Relaxed crystal structures

Zn2Rh3O8 (R-3m), relaxed in r2SCAN:
{"group": "R-3m", "cell": {"a": 6.04, "c": 13.994}, "sites": [["Rh", "9e", 0.5, 0, 0], ["Zn", "6c", 0, 0, 0.1152], ["O", "6c", 0, 0, 0.2569], ["O", "18h", 0.1764, 0.8236, 0.0714]]}

La2O3 (P63mc), relaxed in r2SCAN:
{"group": "P6_3mc", "cell": {"a": 3.868, "c": 12.864}, "sites": [["O", "2a", 0, 0, 0.072], ["La", "2b", "1/3", "2/3", 0.1314], ["O", "2b", "2/3", "1/3", 0.2425], ["La", "2a", 0, 0, 0.3712], ["O", "2b", "1/3", "2/3", 0.4149]]}

La2O3 (P63mc), relaxed in r2SCAN:
{"group": "P6_3mc", "cell": {"a": 3.916, "c": 49.498}, "sites": [["O", "2a", 0, 0, 0.02], ["La", "2b", "1/3", "2/3", 0.0324], ["O", "2b", "2/3", "1/3", 0.0631], ["La", "2a", 0, 0, 0.094], ["O", "2b", "1/3", "2/3", 0.1073], ["O", "2a", 0, 0, 0.1434], ["La", "2b", "1/3", "2/3", 0.1572], ["O", "2b", "2/3", "1/3", 0.1875], ["La", "2a", 0, 0, 0.2185], ["O", "2b", "1/3", "2/3", 0.2318], ["O", "2a", 0, 0, 0.268], ["La", "2b", "1/3", "2/3", 0.2817], ["O", "2b", "2/3", "1/3", 0.312], ["La", "2a", 0, 0, 0.343], ["O", "2b", "1/3", "2/3", 0.3563], ["O", "2a", 0, 0, 0.3926], ["La", "2b", "1/3", "2/3", 0.4063], ["O", "2b", "2/3", "1/3", 0.4365], ["La", "2a", 0, 0, 0.4674], ["O", "2b", "1/3", "2/3", 0.4806]]}

La2O3 (R-3m), relaxed in r2SCAN:
{"group": "R-3m", "cell": {"a": 3.916, "c": 148.41}, "sites": [["O", "6c", 0, 0, 0.6727], ["La", "6c", 0, 0, 0.3439], ["O", "6c", 0, 0, 0.0208], ["La", "6c", 0, 0, 0.6977], ["O", "6c", 0, 0, 0.3688], ["O", "6c", 0, 0, 0.7143], ["La", "6c", 0, 0, 0.3854], ["O", "6c", 0, 0, 0.0623], ["La", "6c", 0, 0, 0.7392], ["O", "6c", 0, 0, 0.4103], ["O", "6c", 0, 0, 0.7567], ["La", "6c", 0, 0, 0.0941], ["O", "6c", 0, 0, 0.4378], ["La", "6c", 0, 0, 0.7813], ["O", "6c", 0, 0, 0.1191], ["O", "6c", 0, 0, 0.7978], ["La", "6c", 0, 0, 0.1357], ["O", "6c", 0, 0, 0.4792], ["La", "6c", 0, 0, 0.8228], ["O", "6c", 0, 0, 0.1606]]}

La2O3 (R-3m), relaxed in r2SCAN:
{"group": "R-3m", "cell": {"a": 3.92, "c": 185.161}, "sites": [["O", "3a", 0, 0, 0], ["La", "6c", 0, 0, 0.6749], ["O", "6c", 0, 0, 0.3451], ["O", "6c", 0, 0, 0.6881], ["La", "6c", 0, 0, 0.3584], ["O", "6c", 0, 0, 0.0332], ["La", "6c", 0, 0, 0.7081], ["O", "6c", 0, 0, 0.3784], ["O", "6c", 0, 0, 0.7214], ["La", "6c", 0, 0, 0.3916], ["O", "6c", 0, 0, 0.0665], ["La", "6c", 0, 0, 0.7413], ["O", "6c", 0, 0, 0.4116], ["O", "6c", 0, 0, 0.7554], ["La", "6c", 0, 0, 0.0919], ["O", "6c", 0, 0, 0.4335], ["La", "6c", 0, 0, 0.775], ["O", "6c", 0, 0, 0.1119], ["O", "6c", 0, 0, 0.7883], ["La", "6c", 0, 0, 0.1252], ["O", "6c", 0, 0, 0.4667], ["La", "6c", 0, 0, 0.8083], ["O", "6c", 0, 0, 0.1452], ["O", "6c", 0, 0, 0.8215], ["La", "6c", 0, 0, 0.1585], ["O", "3b", 0, 0, 0.5]]}
